Relaxed crystal structures

CoFe2N3 (Imm2), relaxed in r2SCAN:
{"group": "Imm2", "cell": {"a": 3.07, "b": 9.207, "c": 4.463}, "sites": [["Co", "2a", 0, 0, 0], ["Fe", "4d", 0, 0.3347, 0.002], ["N", "2b", 0, 0.5, 0.2549], ["N", "4d", 0, 0.168, 0.248]]}

CoFe2S3 (Imm2), relaxed in r2SCAN:
{"group": "Imm2", "cell": {"a": 3.71, "b": 11.122, "c": 5.392}, "sites": [["Co", "2a", 0, 0, 0], ["Fe", "4d", 0, 0.3363, -0.0014], ["S", "2b", 0, 0.5, 0.2588], ["S", "4d", 0, 0.1661, 0.2445]]}

CoFe2Te3 (Imm2), relaxed in r2SCAN:
{"group": "Imm2", "cell": {"a": 4.23, "b": 12.69, "c": 6.164}, "sites": [["Co", "2a", 0, 0, 0], ["Fe", "4d", 0, 0.3354, 0], ["Te", "2b", 0, 0.5, 0.2597], ["Te", "4d", 0, 0.1654, 0.2449]]}

CoFe2S3 (Pmmn), relaxed in r2SCAN:
{"group": "Pmmn", "origin": 1, "cell": {"a": 3.716, "b": 11.608, "c": 5.294}, "sites": [["Co", "2a", 0, 0, 0.0396], ["Fe", "4e", 0, 0.3335, 0.0033], ["S", "2b", 0, 0.5, 0.2232], ["S", "4e", 0, 0.1706, 0.2481]]}

CoFe2Te3 (Pmmn), relaxed in r2SCAN:
{"group": "Pmmn", "origin": 1, "cell": {"a": 4.052, "b": 11.912, "c": 6.492}, "sites": [["Co", "2a", 0, 0, -0.0209], ["Fe", "4e", 0, 0.3334, -0.0002], ["Te", "2b", 0, 0.5, 0.2628], ["Te", "4e", 0, 0.1629, 0.2525]]}

CoFe2Se2S (Pmmn), relaxed in r2SCAN:
{"group": "Pmmn", "origin": 1, "cell": {"a": 3.923, "b": 11.32, "c": 5.639}, "sites": [["Co", "2a", 0, 0, -0.0359], ["Fe", "4e", 0, 0.3355, -0.0041], ["S", "2b", 0, 0.5, 0.2315], ["Se", "4e", 0, 0.1637, 0.253]]}

CoFe2TeSe2 (Pmmn), relaxed in r2SCAN:
{"group": "Pmmn", "origin": 1, "cell": {"a": 3.971, "b": 11.524, "c": 6.177}, "sites": [["Co", "2a", 0, 0, -0.0379], ["Fe", "4e", 0, 0.3346, 0.0025], ["Te", "2b", 0, 0.5, 0.2946], ["Se", "4e", 0, 0.1602, 0.2228]]}

Co2Fe4TeSe5 (Pm), relaxed in r2SCAN:
{"group": "Pm", "cell": {"a": 11.885, "b": 3.843, "c": 5.972, "beta": 89.42}, "sites": [["Co", "1a", 0, 0, -0.027], ["Fe", "1a", 0.3376, 0, -0.0499], ["Fe", "1a", 0.669, 0, -0.0578], ["Te", "1a", 0.1704, 0, 0.2354], ["Se", "1a", 0.5035, 0, 0.1734], ["Se", "1a", 0.8295, 0, 0.1898], ["Co", "1b", 0.5048, 0.5, -0.0842], ["Fe", "1b", 0.8347, 0.5, -0.0592], ["Fe", "1b", 0.1689, 0.5, -0.0584], ["Se", "1b", 0.6741, 0.5, -0.3067], ["Se", "1b", 0.0031, 0.5, -0.2834], ["Se", "1b", 0.3346, 0.5, -0.2986]]}

Co4Fe8Te3Se9 (Pm), relaxed in r2SCAN:
{"group": "Pm", "cell": {"a": 11.536, "b": 7.956, "c": 6.035, "beta": 89.85}, "sites": [["Co", "1a", 0, 0, -0.027], ["Co", "1b", 0.0006, 0.5, -0.0307], ["Fe", "1a", 0.3337, 0, -0.0029], ["Fe", "1b", 0.3327, 0.5, -0.004], ["Fe", "1a", 0.6658, 0, -0.0031], ["Fe", "1b", 0.666, 0.5, 0.0001], ["Te", "1a", 0.1618, 0, 0.2797], ["Se", "1b", 0.1624, 0.5, 0.2353], ["Se", "1a", 0.5, 0, 0.2438], ["Se", "1b", 0.4982, 0.5, 0.2445], ["Se", "1a", 0.835, 0, 0.2326], ["Se", "1b", 0.8372, 0.5, 0.2328], ["Co", "2c", 0.4985, 0.2501, 0.027], ["Fe", "2c", 0.8353, 0.2501, 0.0032], ["Fe", "2c", 0.1652, 0.2517, 0.0056], ["Te", "2c", 0.6627, 0.2508, -0.2767], ["Se", "2c", 0.0014, 0.2492, -0.2454], ["Se", "2c", 0.3346, 0.2497, -0.2329]]}

Co2Fe4TeSe5 (Pmm2), relaxed in r2SCAN:
{"group": "Pmm2", "cell": {"a": 3.962, "b": 11.477, "c": 6.005}, "sites": [["Co", "1a", 0, 0, -0.036], ["Fe", "2g", 0, 0.3321, 0.0027], ["Te", "1b", 0, 0.5, 0.2977], ["Se", "2g", 0, 0.16, 0.2363], ["Co", "1d", 0.5, 0.5, 0.0329], ["Fe", "2h", 0.5, 0.8367, 0.0044], ["Se", "1c", 0.5, 0, -0.2543], ["Se", "2h", 0.5, 0.6635, -0.2293]]}

Co2Fe4TeSe5 (P-6m2), relaxed in r2SCAN:
{"group": "P-6m2", "cell": {"a": 3.865, "c": 16.206}, "sites": [["Te", "1c", "1/3", "2/3", 0], ["Co", "2g", 0, 0, 0.0881], ["Se", "2i", "2/3", "1/3", 0.1608], ["Fe", "2g", 0, 0, 0.2482], ["Se", "2h", "1/3", "2/3", 0.3296], ["Fe", "2g", 0, 0, 0.4107], ["Se", "1f", "2/3", "1/3", 0.5]]}
